Relaxed structures: P63/mmc Ti2GaC(0001) on Fm-3m Au(111)

12 cells of Ti2GaC(0001) on 13 of Au(111), with [01-10] along [3-41]; the film is strained by −1.2% and −1.2% in the plane and +0.8% along its normal. The learned potential PET-MAD placed the film on the substrate, for up to three pairs of terminations. DFT then relaxed up to 6 Å on each side of the interface, with the rest of the substrate held and the rest of the film rigid, and the same atoms of each slab alone.

The interface (65 Au, 24 C, 24 Ga and 48 Ti atoms), relaxed in r2SCAN+rVV10:
161
Lattice="-2.9074 10.0714 0 -7.2684 -7.5535 0 0 0 38.4" pbc="T T F"
Au -7.267 -5.878 7.669
Au -5.813 -3.36 7.669
Au -7.267 -0.842 7.669
Au -4.359 -0.842 7.669
Au -1.452 -0.842 7.669
Au -8.721 1.676 7.669
Au -5.813 1.676 7.669
Au -2.906 1.676 7.669
Au -7.267 4.194 7.669
Au -4.359 4.194 7.669
Au -1.452 4.194 7.669
Au -5.813 6.711 7.669
Au -2.906 6.711 7.669
Au -5.814 -5.04 10.097
Au -7.268 -2.522 10.097
Au -4.361 -2.522 10.097
Au -8.722 -0.004 10.097
Au -5.814 -0.004 10.097
Au -2.907 -0.004 10.097
Au -7.268 2.514 10.097
Au -4.361 2.514 10.097
Au -1.454 2.514 10.097
Au -5.814 5.032 10.097
Au -2.907 5.032 10.097
Au -4.361 7.549 10.097
Au -2.907 10.067 10.097
Au -7.268 -4.196 12.468
Au -4.361 -4.196 12.468
Au -8.722 -1.679 12.468
Au -5.815 -1.679 12.468
Au -2.907 -1.679 12.468
Au -7.268 0.839 12.468
Au -4.361 0.839 12.468
Au -1.454 0.839 12.468
Au -8.722 3.357 12.468
Au -5.815 3.357 12.468
Au -2.907 3.357 12.468
Au -4.361 5.875 12.468
Au -2.907 8.393 12.468
Au -5.887 -3.416 14.805
Au -1.407 -0.888 14.829
Au -7.212 -0.798 14.831
Au -4.346 -0.748 14.813
Au -2.924 1.681 14.847
Au -7.298 4.205 14.825
Au -4.308 4.224 14.837
Au -1.427 4.16 14.849
Au -5.716 6.67 14.804
Au -7.312 -5.934 14.906
Au -8.685 1.681 14.875
Au -5.802 1.759 14.895
Au -2.81 6.699 14.897
Au -4.364 -2.532 16.935
Au -6.44 -4.787 17.412
Au -6.898 -1.95 17.385
Au -2.65 -0.562 17.36
Au -8.715 0.088 17.374
Au -5.298 0.466 17.406
Au -1.89 2.12 17.387
Au -10.148 2.461 17.378
Au -7.349 2.516 17.362
Au -4.468 3.134 17.39
Au -2.32 4.88 17.387
Au -6.44 5.073 17.371
Au -4.268 6.909 17.392
Ti -7.268 -3.356 19.621
Ti -4.321 -2.493 19.588
Ti -6.547 -0.392 19.619
Ti -3.607 0.485 19.615
Ti -0.675 1.29 19.645
Ti -8.691 1.697 19.646
Ti -5.794 2.522 19.642
Ti -7.952 4.603 19.614
Ti -5.018 5.46 19.615
Ti -2.159 6.329 19.644
Ti -4.301 8.444 19.605
Ti -2.875 3.383 19.652
C -5.537 -3.756 20.724
C -4.817 -0.817 20.725
C -5.538 7.161 20.725
C -7.732 -1.661 20.781
C -1.905 0.035 20.77
C -6.999 1.272 20.789
C -4.091 2.122 20.793
C -1.179 2.96 20.797
C -9.168 3.381 20.787
C -6.258 4.212 20.776
C -3.361 5.06 20.797
C -2.641 8.003 20.789
Ti -6.738 -5.005 21.933
Ti -6.021 -2.08 21.906
Ti -3.121 -1.234 21.902
Ti -8.212 0.019 21.944
Ti -5.3 0.847 21.932
Ti -2.391 1.7 21.94
Ti -7.475 2.959 21.941
Ti -4.575 3.799 21.942
Ti -1.665 4.641 21.944
Ti -6.749 5.902 21.904
Ti -3.859 6.746 21.93
Ti -3.122 9.679 21.941
Ga -7.235 -3.334 24.112
Ga -4.328 -2.495 24.112
Ga -6.508 -0.397 24.112
Ga -3.601 0.442 24.112
Ga -0.694 1.282 24.112
Ga -8.689 1.701 24.112
Ga -5.782 2.541 24.112
Ga -2.874 3.38 24.112
Ga -7.962 4.639 24.112
Ga -5.055 5.478 24.112
Ga -2.147 6.317 24.112
Ga -4.328 8.415 24.112
Ti -6.754 -5.014 26.28
Ti -6.027 -2.077 26.28
Ti -3.119 -1.237 26.28
Ti -8.207 0.021 26.28
Ti -5.3 0.861 26.28
Ti -2.393 1.7 26.28
Ti -7.48 2.959 26.28
Ti -4.573 3.798 26.28
Ti -1.666 4.637 26.28
Ti -6.754 5.896 26.28
Ti -3.846 6.736 26.28
Ti -3.119 9.673 26.28
C -5.542 -3.757 27.43
C -7.723 -1.658 27.43
C -4.815 -0.819 27.43
C -1.908 0.02 27.43
C -6.996 1.279 27.43
C -4.089 2.118 27.43
C -1.181 2.958 27.43
C -9.176 3.377 27.43
C -6.269 4.216 27.43
C -3.362 5.056 27.43
C -5.542 7.154 27.43
C -2.635 7.993 27.43
Ti -7.238 -3.336 28.596
Ti -4.331 -2.497 28.596
Ti -6.511 -0.399 28.596
Ti -3.604 0.44 28.596
Ti -0.697 1.28 28.596
Ti -8.692 1.699 28.596
Ti -5.784 2.539 28.596
Ti -2.877 3.378 28.596
Ti -7.965 4.637 28.596
Ti -5.058 5.476 28.596
Ti -2.15 6.315 28.596
Ti -4.331 8.414 28.596
Ga -6.75 -5.017 30.74
Ga -6.023 -2.079 30.74
Ga -3.116 -1.24 30.74
Ga -8.204 0.019 30.74
Ga -5.296 0.858 30.74
Ga -2.389 1.698 30.74
Ga -7.477 2.956 30.74
Ga -4.569 3.796 30.74
Ga -1.662 4.635 30.74
Ga -6.75 5.894 30.74
Ga -3.842 6.733 30.74
Ga -3.116 9.671 30.74

The strained slab of P63/mmc Ti2GaC(0001) alone (24 C, 24 Ga and 48 Ti atoms), relaxed in r2SCAN+rVV10:
96
Lattice="-2.9074 10.0714 0 -7.2684 -7.5535 0 0 0 25.6" pbc="T T F"
Ti -7.241 -3.33 7.235
Ti -4.333 -2.492 7.235
Ti -6.514 -0.393 7.235
Ti -3.607 0.447 7.235
Ti -0.7 1.285 7.235
Ti -8.694 1.705 7.235
Ti -5.787 2.544 7.235
Ti -2.879 3.384 7.235
Ti -7.967 4.642 7.235
Ti -5.06 5.482 7.235
Ti -2.153 6.321 7.235
Ti -4.333 8.419 7.235
C -5.544 -3.75 8.373
C -7.725 -1.652 8.373
C -4.817 -0.813 8.373
C -1.91 0.026 8.373
C -6.998 1.285 8.373
C -4.09 2.125 8.373
C -1.183 2.964 8.373
C -9.178 3.383 8.373
C -6.271 4.223 8.373
C -3.364 5.062 8.373
C -5.544 7.16 8.373
C -2.637 7.999 8.373
Ti -6.757 -5.009 9.542
Ti -6.03 -2.071 9.542
Ti -3.123 -1.232 9.542
Ti -8.211 0.027 9.542
Ti -5.303 0.866 9.542
Ti -2.396 1.705 9.542
Ti -7.484 2.964 9.542
Ti -4.577 3.804 9.542
Ti -1.669 4.643 9.542
Ti -6.757 5.902 9.542
Ti -3.85 6.741 9.542
Ti -3.123 9.679 9.542
Ga -7.234 -3.331 11.731
Ga -4.327 -2.492 11.731
Ga -6.508 -0.394 11.731
Ga -3.6 0.446 11.731
Ga -0.693 1.285 11.731
Ga -8.688 1.705 11.731
Ga -5.781 2.544 11.731
Ga -2.873 3.383 11.731
Ga -7.961 4.642 11.731
Ga -5.054 5.481 11.731
Ga -2.147 6.321 11.731
Ga -4.327 8.419 11.731
Ti -6.753 -5.011 13.899
Ti -6.026 -2.073 13.899
Ti -3.119 -1.234 13.899
Ti -8.207 0.025 13.899
Ti -5.299 0.864 13.899
Ti -2.392 1.703 13.899
Ti -7.48 2.962 13.899
Ti -4.572 3.802 13.899
Ti -1.665 4.641 13.899
Ti -6.753 5.9 13.899
Ti -3.845 6.739 13.899
Ti -3.119 9.676 13.899
C -5.541 -3.753 15.049
C -7.722 -1.655 15.049
C -4.815 -0.816 15.049
C -1.907 0.023 15.049
C -6.995 1.282 15.049
C -4.088 2.122 15.049
C -1.18 2.961 15.049
C -9.176 3.381 15.049
C -6.268 4.22 15.049
C -3.361 5.059 15.049
C -5.541 7.157 15.049
C -2.634 7.997 15.049
Ti -7.237 -3.333 16.215
Ti -4.33 -2.494 16.215
Ti -6.511 -0.396 16.215
Ti -3.603 0.444 16.215
Ti -0.696 1.283 16.215
Ti -8.691 1.703 16.215
Ti -5.784 2.542 16.215
Ti -2.876 3.381 16.215
Ti -7.964 4.64 16.215
Ti -5.057 5.479 16.215
Ti -2.15 6.319 16.215
Ti -4.33 8.417 16.215
Ga -6.749 -5.013 18.358
Ga -6.022 -2.076 18.358
Ga -3.115 -1.237 18.358
Ga -8.203 0.022 18.358
Ga -5.295 0.862 18.358
Ga -2.388 1.701 18.358
Ga -7.476 2.96 18.358
Ga -4.569 3.799 18.358
Ga -1.661 4.638 18.358
Ga -6.749 5.897 18.358
Ga -3.842 6.737 18.358
Ga -3.115 9.674 18.358
